Relaxed structures from a DFT study of randomly placed interstitial H atoms in Al3Sc (Pm-3m); 12.0 per 100 lattice sites, begun on the site that a DFT search chose

They can include metastable forms, forms that only their symmetry keeps from distorting, and reference structures, such as a clean host or a free molecule. Many lattices were held, and may come from another functional. Learned potentials proposed many of the starting structures, and made any amorphous part.

A periodic cell (156 Al, 25 H and 52 Sc atoms), relaxed in PBEsol with the lattice free:
233
Lattice="-0.0093 8.191 -12.337 -0.0031 12.2926 8.2287 16.3958 -0.0087 0.0067" pbc="T T T"
Sc 4.058 8.198 -12.311
Sc 8.202 8.196 -12.319
Sc 12.295 8.186 -12.257
Sc 16.371 8.187 -12.321
H 11.985 7.861 -10.271
Al 6.112 8.138 -10.285
Al 2.022 8.182 -10.28
Al 10.145 8.233 -10.275
Al 14.397 8.214 -10.262
Al 8.086 10.104 -10.267
Al 4.08 10.233 -10.28
Al 12.32 10.293 -10.252
Al 16.375 10.251 -10.276
Al 6.084 6.101 -8.292
Al 10.348 6.121 -8.271
Sc 12.279 8.173 -8.269
Al 2.035 10.225 -8.267
Sc 8.205 12.233 -8.297
Sc 4.121 12.311 -8.265
Al 2.036 6.135 -8.226
Al 14.342 6.139 -8.214
Sc 8.213 8.119 -8.21
Sc -0.009 8.197 -8.229
Sc 4.072 8.165 -8.25
Al 6.146 10.216 -8.219
Al 10.264 10.225 -8.208
Al 14.323 10.242 -8.205
Sc 12.293 12.358 -8.208
Sc -0.005 12.284 -8.145
Al 10.137 14.208 -8.13
H 8.546 6.129 -7.864
H 4.47 14.323 -7.945
H 1.072 13.489 -7.089
Al 6.139 8.082 -6.339
Al 4.035 10.196 -6.329
Al 8.08 14.241 -6.263
Al 2.042 4.104 -6.168
Al 10.246 4.087 -6.161
Al 14.342 4.092 -6.159
Al 4.11 6.119 -6.176
Al 16.366 6.135 -6.228
Al 2.046 8.181 -6.177
Al 14.303 8.156 -6.172
Al 8.213 10.249 -6.197
Al 12.283 10.219 -6.173
Al 2.154 12.178 -6.204
Al 6.154 12.265 -6.181
Al 6.049 16.277 -6.159
Al 14.322 16.437 -6.161
H 3.661 16.798 -6.158
Al 12.267 6.143 -6.145
Al 10.253 8.195 -6.148
Al 16.332 10.09 -6.147
H 0.269 11.917 -6.117
Al 10.261 12.245 -6.15
Al 14.276 12.286 -6.133
Al 4.007 14.257 -6.133
Al 12.337 14.334 -6.079
Al 16.203 14.419 -6.111
Al 1.88 16.313 -6.135
Al 10.328 16.439 -6.05
H 7.802 16.784 -6.121
Al 8.135 6.125 -6.049
H 6.173 8.716 -4.633
H 4.542 10.241 -4.554
H 8.629 14.324 -4.494
Sc 4.187 8.262 -4.167
Al 1.944 14.422 -4.18
Sc 8.209 16.332 -4.169
Sc 12.273 4.046 -4.108
Sc 4.06 4.052 -4.063
Sc 8.213 4.079 -4.113
Sc 0.003 4.155 -4.112
Al 6.12 6.073 -4.078
Al 14.259 6.128 -4.127
Al 2.174 6.169 -4.147
Al 10.238 6.151 -4.099
Sc 16.365 8.125 -4.107
Sc 8.122 8.221 -4.142
Sc 12.278 8.188 -4.103
Al 1.992 10.144 -4.136
Al 10.234 10.226 -4.12
Al 14.335 10.224 -4.105
Sc 4.042 12.248 -4.094
Sc 0.022 12.267 -4.115
Sc 8.239 12.343 -4.104
Sc 12.287 12.268 -4.082
Al 6.163 14.318 -4.101
Al 14.322 14.323 -4.054
Sc 4.048 16.351 -4.15
Sc 12.304 16.4 -4.083
Sc 16.357 16.394 -4.073
Al 6.121 18.425 -4.097
Al 10.241 18.442 -4.077
Al 14.338 18.447 -4.099
Al 2.011 18.451 -4.098
Al 10.387 14.325 -4.015
H 0.303 6.156 -3.866
Al 6.275 10.418 -3.934
H 4.263 14.321 -3.843
H 2.024 12.617 -3.693
H 3.721 3.725 -2.06
Al 6.203 4.113 -2.055
Al 8.207 6.123 -2.062
Al 4.107 6.191 -2.08
Al 12.262 6.15 -2.059
Al 2.046 8.188 -2.052
Al 6.156 8.218 -2.142
Al 10.225 8.195 -2.059
Al 14.32 8.188 -2.061
Al 0.02 10.227 -2.066
Al 4.004 10.239 -2.121
Al 12.26 10.232 -2.1
Al 6.133 16.366 -2.057
Al 12.357 18.322 -2.053
Al 4.068 18.41 -2.064
Al 8.164 18.396 -2.119
Al 4.137 1.924 -2.041
Al 8.178 2.049 -2.017
Al 12.319 2.052 -1.972
Al 16.385 2.05 -2.039
Al 10.245 4.1 -2.04
Al 14.332 4.106 -2.049
Al 1.924 4.163 -2.045
Al 16.339 6.161 -2.019
Al 8.234 10.26 -2.034
Al 10.252 12.303 -2.02
Al 14.342 12.266 -2.047
Al 6.158 12.359 -2.022
Al 12.319 14.322 -1.996
Al 16.382 14.331 -2.023
Al 8.181 14.353 -1.973
Al 2.03 16.377 -2.038
Al 10.233 16.372 -2.04
Al 14.352 16.359 -2.025
Al 16.381 18.431 -2.035
Al 2.023 12.235 -1.916
Al 4.086 14.344 -1.939
H 6.108 7.849 -0.369
H 4.501 10.258 -0.347
Sc 4.07 4.055 -0.066
Al 6.123 5.998 -0.06
Al 14.457 10.244 -0.051
Al 2.006 2.045 0.021
Al 6.138 2.035 0.013
Al 10.272 2.041 0.016
Al 14.355 2.06 0.023
Sc 12.3 4.105 0.01
Sc 16.381 4.138 0.013
H 16.127 6.145 0.01
Al 2.121 6.154 -0.034
Al 10.244 6.162 -0.008
Al 14.236 6.158 -0.013
Sc 8.129 8.173 -0.002
Sc 16.357 8.16 0.015
Sc 4.152 8.26 -0.026
Sc 12.304 8.268 0.017
Al 1.982 10.239 0.046
Al 10.179 10.238 0.008
Sc 4.098 12.248 0.012
Sc 12.304 12.225 0.038
Sc 8.201 12.312 0.036
Sc 16.373 12.303 0.02
Al 10.246 14.334 0.023
Al 14.351 14.335 0.002
Al 2.036 14.351 0.018
Al 6.151 14.371 0.035
Sc -0.007 16.391 0.007
Sc 4.07 16.385 0.005
Sc 8.201 16.432 0.024
Sc 12.292 16.388 0.023
Sc 8.232 4.058 0.065
Al 6.279 10.301 0.072
H 12.666 10.25 0.408
H 7.087 7.094 1.2
Al 2.061 8.15 1.915
Al 2.044 4.104 2.04
Al 6.09 4.108 2.032
Al 4.117 6.159 1.959
Al 12.332 6.185 1.959
Al 10.229 8.243 2.009
Al 6.146 12.257 1.98
Al 12.344 14.337 1.96
Al 4.082 14.352 2.047
H 8.587 3.693 2.051
Al 10.384 4.129 2.051
Al 14.361 4.12 2.087
Al 0.009 6.156 2.132
Al 8.358 6.173 2.088
Al 14.345 8.202 2.092
Al 8.213 10.246 2.118
Al 4.08 10.269 2.136
Al 16.37 10.273 2.059
Al 2.037 12.311 2.058
Al 10.231 12.288 2.075
Al 14.351 12.306 2.086
Al -0.004 14.358 2.074
Al 8.203 14.351 2.051
Al 6.122 16.383 2.055
Al 6.116 8.328 2.183
Al 12.23 10.26 2.214
H 2.034 8.638 3.708
H 11.93 6.16 3.789
H 6.155 12.648 3.798
H 11.94 14.351 3.78
Al 2.049 6.136 3.972
Al 6.262 6.148 3.983
Al 14.399 6.185 4.132
Sc 12.255 8.15 4.13
Sc 0.056 8.276 4.081
Al 14.331 10.259 4.13
Sc 4.142 12.332 4.118
Sc 8.147 12.318 4.129
Sc 16.374 12.294 4.13
Sc 12.289 12.371 4.12
Al 2.012 14.334 4.109
Sc 4.011 8.196 4.173
Sc 8.262 8.21 4.248
Al 6.135 10.205 4.188
Al 10.247 10.326 4.157
Al 2.039 10.418 4.173
Al 10.133 14.339 4.189
Al 14.4 14.356 4.151
Al 6.152 14.458 4.174
H 10.276 7.832 4.422
Al 12.294 10.281 6.177
Al 16.388 10.268 6.193
Al 4.135 10.383 6.193
Al 8.272 10.375 6.203
Al 2.008 12.337 6.193
Al 10.273 12.33 6.201
Al 14.333 12.309 6.197
Al 6.164 12.272 6.256

A periodic cell (156 Al, 25 H and 52 Sc atoms), relaxed in PBEsol with the lattice free:
233
Lattice="-12.2997 -8.2093 -4.0953 -8.2047 4.0906 12.3286 -4.0887 12.3135 -8.2237" pbc="T T T"
Al -12.271 6.181 -10.393
Al -14.38 4.08 -10.231
H -12.67 6.158 -8.578
Al -14.354 2.049 -8.211
Sc -16.396 4.082 -8.222
Sc -12.332 4.152 -8.234
Al -14.484 6.117 -8.175
Al -10.217 6.161 -8.203
Sc -12.37 8.156 -8.223
Sc -8.184 8.203 -8.229
Al -6.165 10.29 -8.228
Al -12.303 -2.024 -6.162
Al -14.341 0.013 -6.166
Al -10.257 0.03 -6.155
Al -16.387 2.05 -6.158
Al -12.298 2.075 -6.163
Al -18.401 4.057 -6.219
Al -10.249 4.111 -6.165
Al -12.304 6.147 -6.167
Al -16.434 6.161 -6.152
Al -8.187 6.159 -6.237
Al -10.242 8.159 -6.176
Al -6.136 8.207 -6.18
Al -8.164 10.227 -6.156
Al -4.118 10.26 -6.179
Al -6.162 12.314 -6.171
Al -8.268 2.079 -6.087
Al -14.361 4.112 -6.142
Al -14.356 8.163 -6.051
H -6.179 3.461 -4.668
Al -10.164 6.128 -4.17
Al -6.014 6.213 -4.155
Sc -12.304 -4.076 -4.112
Al -14.325 -2.013 -4.106
Al -10.233 -2.012 -4.108
Sc -16.37 0.005 -4.099
Sc -12.287 0.019 -4.123
Sc -8.115 0.052 -4.119
Al -18.455 1.99 -4.137
Al -14.323 2.056 -4.131
Al -10.248 2.081 -4.083
Sc -4.201 4.015 -4.141
Sc -16.462 4.106 -4.09
Sc -12.283 4.14 -4.097
Sc -8.069 4.115 -4.108
Al -14.409 6.147 -4.119
Al -2.077 6.156 -4.116
Al -18.46 6.284 -4.148
Sc -16.4 8.229 -4.102
Sc -12.29 8.16 -4.084
Sc -8.175 8.153 -4.088
Sc -4.086 8.231 -4.12
Al -10.233 10.126 -4.149
Al -6.146 10.249 -4.125
Al -14.332 10.267 -4.083
Sc -8.245 12.306 -4.04
H -18.476 4.47 -3.752
H -12.002 6.159 -3.813
H -7.86 6.164 -3.773
H -10.238 11.974 -3.7
Al -6.211 2.058 -3.481
Al -16.429 2.036 -2.156
Al -14.333 4.06 -2.187
Al -16.397 6.183 -2.153
Al -12.306 -6.146 -2.055
Al -14.319 -4.127 -2.137
Al -10.275 -4.074 -2.105
Al -6.178 -4.089 -2.05
Al -12.278 -2.016 -2.073
Al -6.168 -0.242 -2.063
Al -14.316 0.019 -2.076
Al -10.23 0.034 -2.064
Al -12.28 2.059 -2.062
Al -2.052 4.134 -2.062
H -20.75 4.441 -2.084
Al -4.069 6.175 -2.052
Al -20.493 6.281 -2.055
Al -14.368 8.181 -2.055
Al -8.227 -2.057 -2.038
Al -16.369 -2.014 -2.045
Al -18.426 0.011 -2.039
Al -8.328 2.072 -1.974
Al -3.991 2.096 -1.959
Al -10.232 4.112 -2.033
Al -12.319 6.148 -1.999
Al -18.459 8.243 -2.046
Al -10.234 8.191 -2.031
Al -6.115 8.198 -2.047
Al -12.328 10.232 -2.035
Al -8.174 10.183 -2.047
Al -16.393 10.253 -2.046
H -8.579 12.705 -2.047
Al -18.411 4 -1.945
Al -6.108 4.236 -1.938
Al -8.215 6.15 -1.928
Al -10.363 12.238 -1.906
H -6.147 0.472 -0.381
H -14.343 4.505 -0.404
H -14.318 -3.759 -0.307
H -16.063 2.046 -0.311
H -16.739 6.163 -0.31
H -22.571 8.511 -0.277
Al -10.228 -1.926 -0.051
Sc -20.531 4.101 -0.056
Al -14.339 -6.206 0.02
Sc -16.318 -4.07 -0.001
Sc -12.288 -4.062 0.009
Sc -12.289 0 0.006
Sc -4.164 0.012 0.011
Sc -16.389 0.057 0.006
Al -18.509 2.04 0.049
Al -2.037 2.044 0.008
Sc -16.335 4.089 -0.039
Sc -8.186 4.108 0.042
Sc -4.056 4.145 0.042
Al -22.572 6.106 0.005
Al -10.204 6.138 0.01
Al -18.579 6.153 0.028
Al -6.098 6.185 0.041
Sc -12.296 8.15 -0.005
Sc -20.567 8.22 -0.004
Sc -16.447 8.187 0.03
Sc -8.181 8.192 0.008
Al -14.351 10.238 -0.003
Al -10.244 10.222 0.005
Al -18.461 10.267 -0.026
Sc -8.162 12.34 -0.03
Al -10.268 14.383 -0.009
Al -6.167 -2.141 0.058
Al -14.343 -1.923 0.052
Sc -8.128 0.026 0.082
Al -14.249 1.985 0.076
Al -10.254 2.05 0.053
Al -6.116 2.224 0.075
Sc -12.353 4.101 0.062
Al -14.438 6.274 0.109
Sc -12.33 12.324 0.052
H -12.596 6.141 0.191
H -10.268 -3.734 0.355
Al -16.337 -6.021 2.049
Al -18.479 4.106 2.043
Al -8.195 6.162 1.981
Al -18.588 8.155 2.049
H -16.74 8.492 2.048
Al -12.298 10.191 2.035
Al -8.181 10.199 2.041
Al -16.407 10.337 2.043
Al -10.292 12.233 2.024
Al -14.449 12.288 2.043
Al -12.272 14.494 2.037
Al -14.331 -4.055 2.106
Al -8.206 -2.119 2.086
Al -16.374 -2.026 2.083
Al -12.307 -2.027 2.087
Al -10.265 -0.054 2.091
Al -6.023 -0.088 2.089
Al -18.452 0.016 2.075
Al -14.362 0.021 2.095
H -7.804 0.383 2.076
Al -12.216 1.919 2.092
Al -16.437 2.048 2.124
Al -20.52 2.061 2.055
Al -4.084 2.065 2.076
Al -8.229 2.185 2.102
H -12.658 3.705 2.074
Al -22.566 4.089 2.051
Al -14.478 4.121 2.128
Al -10.201 4.15 2.079
Al -6.107 4.16 2.103
Al -20.56 6.128 2.063
Al -16.451 6.095 2.061
Al -12.23 6.2 2.146
Al -14.314 8.203 2.076
Al -10.236 8.193 2.056
H -12.594 12.659 2.055
H -7.892 6.168 3.834
Sc -12.318 12.324 4.047
Sc -16.413 -4.091 4.13
Al -18.463 -2.019 4.121
Al -14.357 -2.04 4.135
Sc -20.503 0.036 4.131
Sc -16.413 -0.002 4.134
Sc -12.303 -0.012 4.145
Sc -8.137 0.003 4.095
Al -14.373 2.011 4.111
Al -10.237 2.035 4.132
Al -18.464 2.066 4.114
Al -6.127 2.152 4.1
Sc -20.519 4.095 4.119
Sc -12.3 4.059 4.064
Al -18.542 6.156 4.093
Al -14.269 6.157 4.079
Al -10.267 6.162 4.139
Sc -16.42 8.168 4.062
Sc -12.287 8.236 4.111
Sc -8.198 8.166 4.108
Al -14.345 10.278 4.055
Al -10.246 10.25 4.094
Sc -16.428 4.137 4.152
Sc -8.197 4.155 4.188
Al -6.03 6.183 4.151
H -16.117 6.155 4.423
Al -14.347 3.99 6.029
Al -12.239 6.165 6.005
Al -14.357 8.328 6.016
Al -18.481 -4.086 6.064
Al -12.279 10.272 6.145
Al -20.533 -2.036 6.162
Al -16.427 -2.034 6.164
Al -18.466 0.019 6.156
Al -14.36 -0.012 6.173
Al -10.255 -0.001 6.173
Al -16.408 2.047 6.176
Al -12.309 2.033 6.183
Al -8.159 1.961 6.174
H -8.526 3.796 6.177
Al -10.373 4.138 6.188
Al -6.094 4.149 6.167
Al -8.198 6.235 6.238
Al -10.258 8.216 6.183
H -14.392 4.72 7.69
H -12.861 6.149 7.691
Sc -20.481 -4.105 8.224
Al -18.488 -1.94 8.237
Sc -16.42 -0.007 8.214
Sc -12.304 -0.025 8.216
Al -14.354 1.977 8.201
Al -10.308 2.078 8.219
Sc -8.219 4.103 8.171
Sc -12.412 4.202 8.213
Al -10.215 6.17 8.243
Al -12.303 2.04 10.278
Al -10.284 4.106 10.274

A periodic cell (156 Al, 25 H and 52 Sc atoms), relaxed in PBEsol with the lattice free:
233
Lattice="-12.2949 -8.21 -4.0979 -8.2022 4.0928 12.3349 -4.0856 12.3096 -8.2232" pbc="T T T"
Al -12.259 6.173 -10.379
Al -14.367 4.073 -10.225
H -12.654 6.15 -8.538
Al -14.343 2.041 -8.208
Sc -16.389 4.075 -8.217
Sc -12.322 4.141 -8.223
Al -14.483 6.112 -8.187
Al -10.204 6.159 -8.2
Sc -12.366 8.155 -8.209
Sc -8.179 8.207 -8.223
Al -6.16 10.293 -8.225
Al -12.297 -2.037 -6.156
Al -14.334 -0.004 -6.167
Al -16.382 2.04 -6.158
Al -12.291 2.058 -6.165
Al -18.395 4.053 -6.211
Al -10.236 4.107 -6.164
Al -12.305 6.139 -6.179
Al -8.183 6.158 -6.235
Al -10.23 8.154 -6.175
Al -6.129 8.211 -6.176
Al -4.109 10.257 -6.175
Al -6.161 12.313 -6.164
Al -10.252 0.016 -6.149
Al -8.261 2.074 -6.082
Al -14.359 4.107 -6.141
Al -16.425 6.153 -6.147
Al -8.156 10.229 -6.149
Al -14.351 8.142 -6.034
H -6.185 3.475 -4.662
Al -14.32 2.033 -4.155
H -12.04 6.147 -4.199
Al -6.01 6.209 -4.152
Al -18.453 6.285 -4.155
Sc -12.301 -4.086 -4.108
Al -14.318 -2.025 -4.101
Al -10.229 -2.02 -4.101
Sc -16.363 -0.008 -4.099
Sc -12.282 0.007 -4.12
Sc -8.119 0.046 -4.113
Al -18.443 1.982 -4.129
Al -10.243 2.072 -4.081
Sc -4.206 4.009 -4.141
Sc -16.461 4.098 -4.088
Sc -12.278 4.113 -4.114
Sc -8.068 4.115 -4.108
Al -14.407 6.133 -4.072
Al -10.152 6.125 -4.14
Al -2.074 6.142 -4.112
Sc -16.395 8.228 -4.1
Sc -12.286 8.169 -4.088
Sc -8.165 8.154 -4.084
Sc -4.08 8.225 -4.117
Al -10.226 10.117 -4.147
Al -6.143 10.248 -4.119
Al -14.325 10.266 -4.08
Sc -8.246 12.299 -4.025
H -7.854 6.164 -3.772
H -18.47 4.489 -3.708
H -10.231 11.95 -3.672
Al -6.225 2.057 -3.487
Al -14.329 3.983 -2.222
Al -16.422 6.187 -2.161
Al -14.317 -4.137 -2.137
Al -10.271 -4.079 -2.091
Al -12.273 -2.023 -2.068
Al -6.169 -0.24 -2.063
Al -14.309 0.015 -2.071
Al -10.228 0.034 -2.057
Al -16.409 2.026 -2.15
Al -12.272 2.054 -2.061
Al -2.055 4.125 -2.063
H -20.721 4.444 -2.074
Al -12.208 6.142 -2.128
Al -4.071 6.163 -2.053
Al -14.373 8.188 -2.055
Al -12.307 -6.151 -2.049
Al -6.178 -4.086 -2.043
Al -8.225 -2.058 -2.032
Al -16.364 -2.019 -2.042
Al -18.415 0.006 -2.033
Al -8.332 2.074 -1.965
Al -4.002 2.092 -1.961
Al -10.237 4.117 -2.034
Al -20.482 6.281 -2.041
Al -18.444 8.234 -2.032
Al -10.232 8.185 -2.031
Al -6.111 8.192 -2.043
Al -12.325 10.227 -2.024
Al -8.167 10.179 -2.036
Al -16.378 10.251 -2.037
H -8.579 12.704 -2.031
Al -18.39 3.992 -1.924
Al -6.11 4.229 -1.936
Al -8.209 6.148 -1.922
Al -10.358 12.231 -1.888
H -14.4 4.718 -0.583
H -6.151 0.484 -0.392
H -12.788 6.164 -0.432
H -14.313 -3.74 -0.32
H -16.064 2.032 -0.287
H -16.569 6.161 -0.331
H -22.559 8.519 -0.275
Al -14.335 -6.209 0.031
Sc -16.309 -4.071 0.004
Sc -12.284 -4.06 0.018
Al -10.223 -1.92 -0.049
Sc -12.285 0 0.014
Sc -4.168 0.013 0.012
Sc -16.378 0.051 0.014
Al -2.043 2.036 0.009
Sc -20.514 4.098 -0.046
Sc -16.295 4.094 -0.045
Sc -8.189 4.108 0.046
Sc -4.057 4.142 0.045
Sc -12.39 4.155 0.039
Al -22.558 6.102 0.014
Al -18.541 6.149 0.028
Al -10.214 6.138 0.035
Al -6.098 6.179 0.045
Sc -12.315 8.119 -0.017
Sc -20.557 8.216 0.006
Sc -16.422 8.185 0.046
Sc -8.175 8.19 0.015
Al -14.341 10.242 0.005
Al -10.243 10.207 0.014
Al -18.446 10.26 -0.014
Sc -8.15 12.333 -0.015
Al -10.258 14.378 0.007
Al -6.167 -2.136 0.061
Al -14.336 -1.92 0.062
Sc -8.126 0.033 0.091
Al -18.494 2.036 0.06
Al -14.24 2 0.072
Al -10.268 2.069 0.057
Al -6.119 2.227 0.087
Sc -12.323 12.322 0.069
H -10.264 -3.711 0.395
Al -14.434 6.275 0.352
Al -18.469 4.091 2.049
Al -8.202 6.157 1.98
Al -12.283 10.189 2.041
Al -10.279 12.232 2.037
Al -12.263 14.495 2.049
Al -16.334 -6.019 2.058
Al -14.327 -4.048 2.111
Al -8.201 -2.112 2.089
Al -16.365 -2.029 2.093
Al -12.303 -2.023 2.097
Al -6.017 -0.092 2.096
Al -18.44 0.012 2.085
Al -14.354 0.024 2.104
Al -10.259 -0.049 2.097
H -7.795 0.399 2.082
Al -12.218 1.931 2.093
Al -16.428 2.045 2.134
Al -20.508 2.052 2.061
Al -4.09 2.062 2.084
Al -8.234 2.192 2.109
H -12.636 3.748 2.077
Al -22.548 4.087 2.057
Al -14.473 4.101 2.136
Al -10.207 4.143 2.078
Al -6.106 4.157 2.111
Al -20.541 6.12 2.068
Al -16.513 6.084 2.091
Al -12.227 6.205 2.127
Al -18.58 8.146 2.061
Al -10.236 8.198 2.064
Al -14.296 8.26 2.112
H -16.733 8.502 2.064
Al -8.174 10.193 2.054
Al -16.401 10.342 2.059
Al -14.446 12.287 2.055
H -12.601 12.668 2.066
H -7.866 6.164 3.824
Sc -16.405 -4.091 4.141
Al -18.453 -2.023 4.13
Al -14.348 -2.04 4.146
Sc -20.492 0.029 4.139
Sc -16.403 -0.006 4.145
Sc -8.129 0.004 4.102
Al -14.367 2.009 4.122
Al -10.232 2.035 4.138
Al -18.453 2.059 4.129
Al -6.124 2.151 4.109
Sc -20.509 4.084 4.128
Sc -12.296 4.059 4.08
Al -18.535 6.146 4.114
Al -14.248 6.16 4.067
Al -10.269 6.159 4.128
Sc -16.415 8.17 4.08
Sc -12.276 8.238 4.132
Sc -8.187 8.157 4.116
Al -10.233 10.248 4.103
Al -14.337 10.289 4.078
Sc -12.31 12.325 4.057
Sc -12.298 -0.007 4.152
Sc -16.42 4.131 4.169
Sc -8.193 4.158 4.197
Al -6.017 6.179 4.165
H -16.075 6.152 4.43
Al -14.343 3.992 6.037
Al -12.235 6.164 6.023
Al -14.351 8.325 6.021
Al -18.472 -4.09 6.071
Al -20.526 -2.041 6.17
Al -16.416 -2.037 6.176
Al -18.456 0.01 6.17
Al -14.353 -0.012 6.184
Al -10.249 0 6.183
Al -16.403 2.042 6.188
Al -12.301 2.034 6.192
Al -8.151 1.958 6.183
H -8.526 3.789 6.187
Al -10.37 4.139 6.195
Al -6.089 4.147 6.178
Al -8.191 6.231 6.245
Al -10.248 8.213 6.189
Al -12.268 10.271 6.153
H -14.398 4.705 7.703
H -12.897 6.148 7.694
Sc -20.472 -4.103 8.234
Sc -16.411 -0.01 8.228
Sc -12.301 -0.019 8.227
Al -14.35 1.979 8.209
Al -10.304 2.083 8.226
Sc -8.214 4.104 8.18
Sc -12.415 4.205 8.22
Al -10.214 6.168 8.246
Al -18.478 -1.94 8.259
Al -12.297 2.049 10.284
Al -10.282 4.107 10.28
